Relaxed crystal structures

SrPdGe (P213), relaxed in r2SCAN:
{"group": "P2_13", "cell": {"a": 6.635}, "sites": [["Sr", "4a", 0.1299, 0.1299, 0.1299], ["Pd", "4a", 0.4134, 0.4134, 0.4134], ["Ge", "4a", 0.832, 0.832, 0.832]]}

SrPdGe (Pnma), relaxed in r2SCAN:
{"group": "Pnma", "cell": {"a": 7.537, "b": 4.647, "c": 7.491}, "sites": [["Sr", "4c", -0.0115, 0.25, 0.6887], ["Pd", "4c", 0.18, 0.25, 0.0932], ["Ge", "4c", 0.3221, 0.25, 0.4142]]}

CaPdGe (P213), relaxed in r2SCAN:
{"group": "P2_13", "cell": {"a": 6.46}, "sites": [["Ca", "4a", 0.1203, 0.1203, 0.1203], ["Pd", "4a", 0.4221, 0.4221, 0.4221], ["Ge", "4a", 0.8201, 0.8201, 0.8201]]}

NaPdGe (P213), relaxed in r2SCAN:
{"group": "P2_13", "cell": {"a": 6.521}, "sites": [["Na", "4a", 0.1386, 0.1386, 0.1386], ["Pd", "4a", 0.411, 0.411, 0.411], ["Ge", "4a", 0.8364, 0.8364, 0.8364]]}

KSrPd2Ge2 (P21), relaxed in r2SCAN:
{"group": "P2_1", "cell": {"a": 6.685, "b": 6.786, "c": 6.607, "beta": 89.99}, "sites": [["K", "2a", 0.1269, 0.135, 0.8917], ["Sr", "2a", 0.6373, 0.3665, 0.6138], ["Pd", "2a", 0.4094, 0.4172, 0.1625], ["Pd", "2a", 0.8998, 0.0936, 0.3529], ["Ge", "2a", 0.8375, 0.8292, 0.5885], ["Ge", "2a", 0.3513, 0.6597, 0.9021]]}

SrCaPd2Ge2 (P21), relaxed in r2SCAN:
{"group": "P2_1", "cell": {"a": 6.591, "b": 6.482, "c": 6.576, "beta": 91.18}, "sites": [["Sr", "2a", 0.1281, 0.125, 0.8751], ["Ca", "2a", 0.622, 0.3706, 0.6251], ["Pd", "2a", 0.4226, 0.4111, 0.1724], ["Pd", "2a", 0.9165, 0.0808, 0.3403], ["Ge", "2a", 0.817, 0.8188, 0.5764], ["Ge", "2a", 0.328, 0.6624, 0.9225]]}
